Relaxed point defects in PbSc2S4 (Pnma)

Each is one defect in a periodic cell, named by the atoms that it adds and removes. Nearby atoms may have rearranged, and its site needn't be the most stable one. Unless it was free, the lattice is the bulk crystal's, which may come from another functional.

One Sc vacancy (Pb12S48Sc23), relaxed in r2SCAN:
83
Lattice="0 -11.3026 0 -11.7529 -22.6052 0 0 -22.6052 -13.7143" pbc="T T T"
S -4.443 -40.501 -13.284
S -4.453 -36.756 -13.302
S -4.458 -32.964 -13.273
S -1.006 -32.945 -12.756
S -1.001 -29.193 -12.656
S -1.032 -25.428 -12.695
Sc -6.895 -44.294 -12.428
Sc -6.842 -40.485 -12.396
Sc -6.844 -36.705 -12.378
Sc -11.106 -46.14 -12.261
Sc -11.057 -49.891 -12.16
Sc -11.018 -42.395 -12.219
S -9.382 -44.284 -11.558
S -9.365 -48 -11.537
S -9.35 -40.492 -11.507
Pb -2.865 -31.104 -11.468
Pb -3.272 -34.834 -11.42
Pb -2.967 -27.288 -11.381
S -6.34 -31.117 -10.767
S -6.262 -38.591 -10.733
S -6.211 -34.793 -10.704
S -0.386 -27.292 -9.812
S -0.28 -23.533 -9.797
S -0.34 -19.782 -9.818
Pb -8.9 -42.287 -9.162
Pb -8.763 -38.563 -9.189
Pb -9.248 -34.852 -9.211
S -3.448 -29.114 -9.057
S -3.445 -21.648 -9.072
S -3.471 -25.385 -9.023
Sc -5.108 -30.969 -8.615
Sc -5.139 -34.818 -8.302
Sc -5.174 -27.25 -8.347
Sc -0.962 -25.414 -8.164
Sc -0.948 -21.654 -8.157
Sc -0.96 -17.893 -8.186
S -6.885 -29.148 -7.896
S -6.87 -36.661 -7.838
S -6.57 -32.651 -7.36
S -10.33 -40.503 -7.252
S -10.316 -36.736 -7.247
S -10.282 -32.94 -7.223
S -1.393 -23.536 -6.466
S -1.492 -19.771 -6.487
S -1.419 -16.009 -6.481
S -5.296 -31.519 -6.151
S -4.868 -27.416 -5.85
S -4.743 -23.737 -5.843
Sc -10.781 -38.617 -5.538
Sc -10.768 -34.854 -5.493
Sc -10.834 -31.066 -5.504
Sc -6.634 -29.217 -5.337
Sc -6.543 -25.45 -5.31
S -8.276 -27.339 -4.704
S -8.324 -23.713 -4.661
S -8.412 -30.903 -4.611
Pb -3.263 -21.765 -4.584
Pb -2.924 -14.156 -4.574
Pb -2.598 -17.882 -4.387
S -11.398 -36.773 -3.888
S -11.303 -32.964 -3.902
S -11.498 -29.164 -3.901
S -5.477 -17.967 -3.01
S -5.459 -25.465 -2.949
S -5.476 -21.671 -2.89
Pb -8.336 -21.68 -2.81
Pb -8.856 -25.397 -2.422
Pb -8.727 -29.266 -2.283
S -2.391 -12.234 -2.204
S -2.399 -16.057 -2.112
S -2.366 -8.468 -2.118
Sc -0.629 -10.353 -1.602
Sc -0.717 -14.125 -1.508
Sc -0.669 -6.609 -1.445
Sc -4.878 -19.788 -1.312
Sc -4.917 -16.064 -1.342
Sc -4.881 -12.255 -1.323
S -10.712 -31.059 -1.009
S -10.765 -27.312 -0.96
S -10.752 -23.573 -1.029
S -7.28 -23.571 -0.398
S -7.281 -19.761 -0.399
S -7.282 -16.008 -0.369
